Relaxed structures: Fm-3m Al(100) on R-3c TeO3(11-20)

9 cells of Al(100) on 2 of TeO3(11-20), with [011] along [1-100]; the film is strained by +3.0% and +0.2% in the plane and −1.6% along its normal. The learned potential PET-MAD placed the film on the substrate, for up to three pairs of terminations. DFT then relaxed up to 6 Å on each side of the interface, with the rest of the substrate held and the rest of the film rigid, and the same atoms of each slab alone.

The interface (54 Al, 96 O and 32 Te atoms), relaxed in r2SCAN+rVV10:
182
Lattice="-4.6021 7.096 0 -5.7602 -7.096 0 0 0 46.08" pbc="T T F"
O -3.741 -2.839 6.906
O -6.891 -0.716 6.918
O -1.71 -0.716 6.918
O -3.162 4.257 6.906
O -7.629 1.771 7.641
O -2.448 1.771 7.641
Te -2.952 -3.507 8.364
Te -7.701 -0.045 8.364
Te -2.52 -0.045 8.364
Te -2.373 3.589 8.364
O -6.386 -3.993 9.067
O -9.447 0.445 9.069
O -4.266 0.445 9.069
O -5.807 3.103 9.067
O -7.922 -1.776 9.251
O -2.741 -1.776 9.251
O -3.89 -4.126 9.907
O -6.762 0.578 9.906
O -1.581 0.578 9.906
O -3.311 2.97 9.907
O -5.331 -1.775 10.026
O -4.752 5.321 10.026
Te -5.499 -3.54 10.762
Te -10.336 -0.011 10.76
Te -5.155 -0.011 10.76
Te -4.92 3.556 10.762
O -5.617 -5.322 11.463
O -5.038 1.774 11.463
O -7.135 -3.043 11.614
O -8.7 -0.503 11.615
O -3.519 -0.503 11.615
O -6.556 4.053 11.614
O -4.521 -3.021 12.339
O -6.13 -0.524 12.342
O -0.948 -0.524 12.342
O -3.942 4.075 12.339
O -7.626 1.774 12.506
O -2.445 1.774 12.506
Te -2.88 -3.548 13.231
Te -7.772 0 13.231
Te -2.591 0 13.231
Te -2.301 3.548 13.231
O -7.916 -1.774 13.918
O -2.735 -1.774 13.918
O -6.442 -4.047 14.109
O -9.39 0.499 14.109
O -4.209 0.499 14.109
O -5.863 3.049 14.109
O -3.852 -4.047 14.795
O -6.8 0.499 14.795
O -1.619 0.499 14.795
O -3.273 3.049 14.795
O -5.326 -1.774 14.986
O -4.747 5.322 14.986
Te -5.471 -3.548 15.673
Te -5.181 0 15.673
Te 0 0 15.673
Te -4.892 3.548 15.673
O -5.615 -5.322 16.359
O -5.036 1.774 16.359
O -7.09 -3.049 16.55
O -8.743 -0.499 16.55
O -3.562 -0.499 16.55
O -6.51 4.047 16.55
O -4.499 -3.049 17.237
O -6.153 -0.499 17.237
O -0.972 -0.499 17.237
O -3.92 4.047 17.237
O -7.627 1.774 17.428
O -2.446 1.774 17.428
Te -2.88 -3.548 18.114
Te -7.772 0 18.114
Te -2.591 0 18.114
Te -2.301 3.548 18.114
O -7.916 -1.774 18.801
O -2.735 -1.774 18.801
O -6.442 -4.047 18.992
O -9.39 0.499 18.992
O -4.209 0.499 18.992
O -5.863 3.049 18.992
O -3.852 -4.047 19.678
O -6.8 0.499 19.678
O -1.619 0.499 19.678
O -3.273 3.049 19.678
O -5.326 -1.774 19.869
O -4.747 5.322 19.869
Te -5.471 -3.548 20.556
Te -5.181 0 20.556
Te 0 0 20.556
Te -4.892 3.548 20.556
O -5.602 -5.323 21.274
O -5.022 1.77 21.272
O -7.103 -3.022 21.461
O -8.765 -0.603 21.453
O -3.551 -0.481 21.45
O -6.497 4.061 21.525
O -4.51 -3.045 22.159
O -6.111 -0.537 22.186
O -0.949 -0.467 22.185
O -7.594 1.709 22.195
O -3.993 3.979 22.25
O -2.363 1.801 22.399
Te -7.764 0.017 22.933
Te -2.913 -3.554 23.042
Te -8.054 -3.503 23.032
Te -2.606 0.023 23.013
O -7.977 -1.695 23.791
O -2.771 -1.666 23.772
O -9.395 0.624 23.855
O -4.242 0.655 23.876
O -6.393 -3.779 24
O -6.944 0.475 24.685
O -1.664 0.583 24.741
O -3.071 3.159 24.804
O -4.881 5.313 24.963
O -5.109 -1.659 25.257
Te -5.737 -7.003 25.391
O -5.668 2.628 25.362
Te -5.228 0.398 25.47
Te -6.302 -3.022 25.782
O -5.237 -4.597 26.102
Te -4.404 3.783 26.063
O -6.41 -0.503 27.796
O -6.261 4.403 27.792
Al -4.791 -4.587 27.852
O -5.11 -2.894 27.963
O -7.736 1.916 28.047
O -4.828 2.051 27.989
O -3.592 -0.486 28.137
Al -6.275 2.835 28.558
Al -5.13 -1.318 28.653
Al -2.105 -1.301 28.728
Al -7.62 0.256 28.766
Al -3.597 1.188 28.834
Al -0.715 1.031 29.197
Al -3.795 5.722 29.307
Al -7.932 -3.638 29.367
Al -5.914 -4.05 31.145
Al -3.48 -2.445 31.055
Al -7.38 -1.617 31.128
Al -5.049 -0.085 31.133
Al -1.13 -0.891 31.211
Al -9.023 0.673 31.174
Al -6.623 2.238 31.16
Al -4.259 3.782 31.181
Al -2.663 1.462 31.27
Al -6.408 -6.012 33.129
Al -3.965 -4.431 33.105
Al -7.958 -3.639 33.089
Al -5.498 -2.08 33.114
Al -9.463 -1.295 33.085
Al -3.124 -0.526 33.131
Al -7.052 0.276 33.125
Al -4.639 1.87 33.141
Al -6.184 4.226 33.136
Al -5.967 -4.051 35.061
Al -3.535 -2.474 35.061
Al -7.501 -1.686 35.061
Al -1.104 -0.897 35.061
Al -5.069 -0.109 35.061
Al -9.035 0.68 35.061
Al -2.638 1.468 35.061
Al -6.603 2.256 35.061
Al -4.172 3.833 35.061
Al -6.415 -6.024 37.047
Al -3.984 -4.447 37.047
Al -7.949 -3.658 37.047
Al -5.518 -2.081 37.047
Al -9.483 -1.293 37.047
Al -3.086 -0.504 37.047
Al -7.052 0.284 37.047
Al -4.62 1.861 37.047
Al -6.154 4.226 37.047
Al -5.967 -4.053 39.051
Al -3.535 -2.476 39.051
Al -7.501 -1.688 39.051
Al -1.104 -0.899 39.051
Al -5.069 -0.111 39.051
Al -9.035 0.678 39.051
Al -2.638 1.466 39.051
Al -6.603 2.255 39.051
Al -4.172 3.831 39.051

The strained slab of Fm-3m Al(100) alone (54 Al atoms), relaxed in r2SCAN+rVV10:
54
Lattice="-4.6021 7.096 0 -5.7602 -7.096 0 0 0 23.04" pbc="T T F"
Al -4.084 -4.458 6.583
Al -5.618 -2.093 6.583
Al -3.187 -0.516 6.583
Al -7.152 0.272 6.583
Al -0.755 1.061 6.583
Al -4.721 1.849 6.583
Al -2.289 3.426 6.583
Al -6.255 4.215 6.583
Al -3.823 5.791 6.583
Al -6.067 -4.064 8.573
Al -3.635 -2.487 8.573
Al -7.601 -1.699 8.573
Al -1.204 -0.91 8.573
Al -5.169 -0.122 8.573
Al -9.135 0.667 8.573
Al -2.738 1.455 8.573
Al -6.703 2.244 8.573
Al -4.272 3.82 8.573
Al -4.084 -4.458 10.556
Al -5.618 -2.092 10.556
Al -3.186 -0.515 10.556
Al -7.152 0.273 10.556
Al -0.755 1.062 10.556
Al -4.72 1.85 10.556
Al -2.289 3.427 10.556
Al -6.255 4.215 10.556
Al -3.823 5.792 10.556
Al -6.067 -4.063 12.517
Al -3.635 -2.486 12.517
Al -7.601 -1.698 12.517
Al -1.204 -0.909 12.517
Al -5.169 -0.121 12.517
Al -9.135 0.668 12.517
Al -2.738 1.456 12.517
Al -6.703 2.245 12.517
Al -4.272 3.821 12.517
Al -4.084 -4.459 14.503
Al -5.618 -2.093 14.503
Al -3.186 -0.516 14.503
Al -7.152 0.272 14.503
Al -0.755 1.06 14.503
Al -4.72 1.849 14.503
Al -2.289 3.426 14.503
Al -6.254 4.214 14.503
Al -3.823 5.791 14.503
Al -6.067 -4.065 16.507
Al -3.635 -2.488 16.507
Al -7.601 -1.699 16.507
Al -1.204 -0.911 16.507
Al -5.169 -0.123 16.507
Al -9.135 0.666 16.507
Al -2.738 1.454 16.507
Al -6.703 2.243 16.507
Al -4.272 3.82 16.507

The interface (54 Al, 96 O and 32 Te atoms), relaxed in r2SCAN+rVV10:
182
Lattice="-4.6021 7.096 0 -5.7602 -7.096 0 0 0 46.08" pbc="T T F"
O -7.614 -2.679 6.939
O -2.433 -2.679 6.939
O -3.943 -2.629 7.269
O -3.364 4.467 7.269
O -7.636 1.899 7.891
O -2.455 1.899 7.891
Te -7.778 -0.032 8.595
Te -2.597 -0.032 8.595
Te -8.041 -3.487 8.676
Te -2.86 -3.487 8.676
O -6.321 -4.014 9.372
O -9.472 0.454 9.353
O -4.29 0.454 9.353
O -5.741 3.082 9.372
O -7.861 -1.798 9.53
O -2.68 -1.798 9.53
O -6.789 0.554 10.134
O -1.608 0.554 10.134
O -3.856 -4.123 10.192
O -3.277 2.973 10.192
O -5.295 -1.778 10.311
O -4.716 5.318 10.311
Te -5.179 -0.007 11.043
Te -4.6 7.089 11.043
Te -5.47 -3.544 11.056
Te -4.891 3.552 11.056
O -5.627 -5.329 11.748
O -5.048 1.767 11.748
O -7.116 -3.046 11.9
O -8.715 -0.495 11.897
O -3.534 -0.495 11.897
O -6.537 4.05 11.9
O -4.517 -3.017 12.635
O -6.142 -0.531 12.616
O -0.961 -0.531 12.616
O -3.938 4.079 12.635
O -7.629 1.775 12.786
O -2.448 1.775 12.786
Te -2.88 -3.548 13.514
Te -7.772 0 13.514
Te -2.591 0 13.514
Te -2.301 3.548 13.514
O -7.916 -1.774 14.2
O -2.735 -1.774 14.2
O -6.442 -4.047 14.391
O -9.39 0.499 14.391
O -4.209 0.499 14.391
O -5.863 3.049 14.391
O -3.852 -4.047 15.078
O -6.8 0.499 15.078
O -1.619 0.499 15.078
O -3.273 3.049 15.078
O -5.326 -1.774 15.269
O -4.747 5.322 15.269
Te -5.471 -3.548 15.955
Te -5.181 0 15.955
Te 0 0 15.955
Te -4.892 3.548 15.955
O -5.615 -5.322 16.642
O -5.036 1.774 16.642
O -7.09 -3.049 16.833
O -8.743 -0.499 16.833
O -3.562 -0.499 16.833
O -6.51 4.047 16.833
O -4.499 -3.049 17.519
O -6.153 -0.499 17.519
O -0.972 -0.499 17.519
O -3.92 4.047 17.519
O -7.627 1.774 17.71
O -2.446 1.774 17.71
Te -2.88 -3.548 18.397
Te -7.772 0 18.397
Te -2.591 0 18.397
Te -2.301 3.548 18.397
O -7.916 -1.774 19.083
O -2.735 -1.774 19.083
O -6.442 -4.047 19.274
O -9.39 0.499 19.274
O -4.209 0.499 19.274
O -5.863 3.049 19.274
O -3.852 -4.047 19.961
O -6.8 0.499 19.961
O -1.619 0.499 19.961
O -3.273 3.049 19.961
O -5.326 -1.774 20.152
O -4.747 5.322 20.152
Te -5.471 -3.548 20.838
Te -5.181 0 20.838
Te 0 0 20.838
Te -4.892 3.548 20.838
O -5.667 -5.311 21.539
O -5.054 1.779 21.551
O -7.105 -3.039 21.742
O -3.52 -0.498 21.692
O -6.504 4.119 21.771
O -8.772 -0.477 21.862
O -6.118 -0.5 22.378
O -4.603 -2.974 22.461
O -0.924 -0.472 22.481
O -7.827 1.869 22.534
O -3.972 3.996 22.467
O -2.427 1.787 22.603
Te -2.576 0.013 23.236
Te -2.974 -3.532 23.25
Te -2.309 3.554 23.285
Te -7.706 0.052 23.394
O -2.84 -1.745 24.041
O -7.966 -1.889 24.094
O -4.234 0.523 24.149
O -6.023 2.823 24.189
O -6.473 -4.155 24.273
O -9.488 0.56 24.544
O -4.88 5.213 24.818
O -3.271 2.936 24.96
O -3.882 -3.842 25.099
O -1.817 0.414 25.063
O -5.62 -1.534 25.24
Te -4.954 3.511 25.568
Te -5.609 -3.509 25.815
Te -4.394 -0.273 25.85
Te -0.151 -0.158 25.863
O -5.685 1.041 26.322
O -5.578 -5.399 26.877
Al -6.152 1.286 28.043
O -8.794 -2.401 28.44
O -3.934 -2.099 28.359
O -6.381 -0.471 28.431
O -6.103 4.527 28.425
Al -4.726 -5.588 28.452
O -4.587 2.176 28.455
Al -3.016 -3.639 28.94
Al -8.141 -0.774 28.92
Al -2.455 -1.11 29.014
Al -3.047 1.346 28.974
Al -4.564 3.909 29.064
Al -7.484 -3.521 29.343
Al -5.374 -1.699 29.363
Al -5.294 -4.158 30.879
Al -0.792 -0.796 31.293
Al -4.515 0.07 31.294
Al -8.63 0.59 31.288
Al -6.304 2.308 31.288
Al -3.189 -2.4 31.445
Al -2.12 1.685 31.404
Al -7.101 -1.653 31.451
Al -3.814 3.937 31.527
Al -6 -5.938 33.295
Al -3.622 -4.402 33.312
Al -5.14 -1.995 33.331
Al -6.655 0.383 33.31
Al -4.249 1.956 33.333
Al -7.517 -3.565 33.36
Al -9.133 -1.191 33.367
Al -2.703 -0.395 33.36
Al -5.817 4.314 33.359
Al -5.583 -3.959 35.279
Al -3.152 -2.383 35.279
Al -7.117 -1.594 35.279
Al -0.72 -0.806 35.279
Al -4.686 -0.017 35.279
Al -8.651 0.771 35.279
Al -2.254 1.56 35.279
Al -6.22 2.348 35.279
Al -3.788 3.925 35.279
Al -6.031 -5.932 37.265
Al -3.6 -4.355 37.265
Al -7.565 -3.567 37.265
Al -5.134 -1.99 37.265
Al -9.099 -1.201 37.265
Al -2.703 -0.413 37.265
Al -6.668 0.375 37.265
Al -4.237 1.952 37.265
Al -5.771 4.318 37.265
Al -5.583 -3.961 39.269
Al -3.151 -2.384 39.269
Al -7.117 -1.596 39.269
Al -0.72 -0.808 39.269
Al -4.686 -0.019 39.269
Al -8.651 0.769 39.269
Al -2.254 1.558 39.269
Al -6.22 2.346 39.269
Al -3.788 3.923 39.269

The slab of R-3c TeO3(11-20) alone (96 O and 32 Te atoms), relaxed in r2SCAN+rVV10:
128
Lattice="-4.6021 7.096 0 -5.7602 -7.096 0 0 0 34.56" pbc="T T F"
O -7.614 -2.679 6.791
O -2.433 -2.679 6.791
O -3.943 -2.629 7.121
O -3.364 4.467 7.121
O -7.636 1.899 7.744
O -2.455 1.899 7.744
Te -7.778 -0.032 8.447
Te -2.597 -0.032 8.447
Te -8.041 -3.487 8.528
Te -2.86 -3.487 8.528
O -6.321 -4.014 9.225
O -9.472 0.454 9.205
O -4.29 0.454 9.205
O -5.741 3.082 9.225
O -7.861 -1.798 9.382
O -2.68 -1.798 9.382
O -3.856 -4.123 10.045
O -6.789 0.554 9.986
O -1.608 0.554 9.986
O -3.277 2.973 10.045
O -5.295 -1.778 10.163
O -4.716 5.318 10.163
Te -5.47 -3.544 10.908
Te -5.179 -0.007 10.895
Te -4.891 3.552 10.908
Te -4.6 7.089 10.895
O -5.627 -5.329 11.601
O -5.048 1.767 11.601
O -8.715 -0.495 11.749
O -3.534 -0.495 11.749
O -7.116 -3.046 11.752
O -6.537 4.05 11.752
O -4.517 -3.017 12.487
O -6.142 -0.531 12.468
O -0.961 -0.531 12.468
O -3.938 4.079 12.487
O -7.629 1.775 12.638
O -2.448 1.775 12.638
Te -2.88 -3.548 13.366
Te -7.772 0 13.366
Te -2.591 0 13.366
Te -2.301 3.548 13.366
O -7.916 -1.774 14.053
O -2.735 -1.774 14.053
O -6.442 -4.047 14.244
O -9.39 0.499 14.244
O -4.209 0.499 14.244
O -5.863 3.049 14.244
O -3.852 -4.047 14.93
O -6.8 0.499 14.93
O -1.619 0.499 14.93
O -3.273 3.049 14.93
O -5.326 -1.774 15.121
O -4.747 5.322 15.121
Te -5.471 -3.548 15.808
Te -5.181 0 15.808
Te 0 0 15.808
Te -4.892 3.548 15.808
O -5.615 -5.322 16.494
O -5.036 1.774 16.494
O -7.09 -3.049 16.685
O -8.743 -0.499 16.685
O -3.562 -0.499 16.685
O -6.51 4.047 16.685
O -4.499 -3.049 17.372
O -6.153 -0.499 17.372
O -0.972 -0.499 17.372
O -3.92 4.047 17.372
O -7.627 1.774 17.563
O -2.446 1.774 17.563
Te -2.88 -3.548 18.249
Te -7.772 0 18.249
Te -2.591 0 18.249
Te -2.301 3.548 18.249
O -7.916 -1.774 18.936
O -2.735 -1.774 18.936
O -6.442 -4.047 19.127
O -9.39 0.499 19.127
O -4.209 0.499 19.127
O -5.863 3.049 19.127
O -3.852 -4.047 19.813
O -6.8 0.499 19.813
O -1.619 0.499 19.813
O -3.273 3.049 19.813
O -5.326 -1.774 20.004
O -4.747 5.322 20.004
Te -5.471 -3.548 20.691
Te -5.181 0 20.691
Te 0 0 20.691
Te -4.892 3.548 20.691
O -5.641 -5.319 21.385
O -5.053 1.777 21.383
O -6.52 4.074 21.546
O -7.088 -3.023 21.573
O -8.755 -0.491 21.591
O -3.577 -0.492 21.609
O -4.498 -3.072 22.261
O -6.165 -0.472 22.27
O -0.965 -0.491 22.285
O -3.929 4.03 22.267
O -7.662 1.765 22.451
O -2.486 1.77 22.453
Te -8.048 -3.554 23.132
Te -7.452 3.54 23.121
Te -7.787 0.005 23.175
Te -2.579 0.007 23.177
O -8.069 -1.779 23.829
O -2.792 -1.772 23.84
O -5.857 3.01 23.993
O -6.491 -4.134 24.058
O -9.409 0.52 24.086
O -4.154 0.483 24.178
O -5.583 -1.796 24.432
O -3.779 -3.99 24.732
O -6.867 0.426 24.806
O -1.668 0.498 24.812
O -3.226 3.061 24.752
O -4.96 5.339 24.883
Te -5.413 -3.405 25.53
Te -5.198 -0.343 25.572
Te -4.834 3.628 25.558
Te -5.745 -7.009 25.677
O -5.431 -5.1 26.379
O -4.502 -2.076 26.615
O -8.615 -1.381 26.754
O -6.912 -2.913 27.074
O -3.565 4.691 27.145
O -7.826 -3.727 27.379
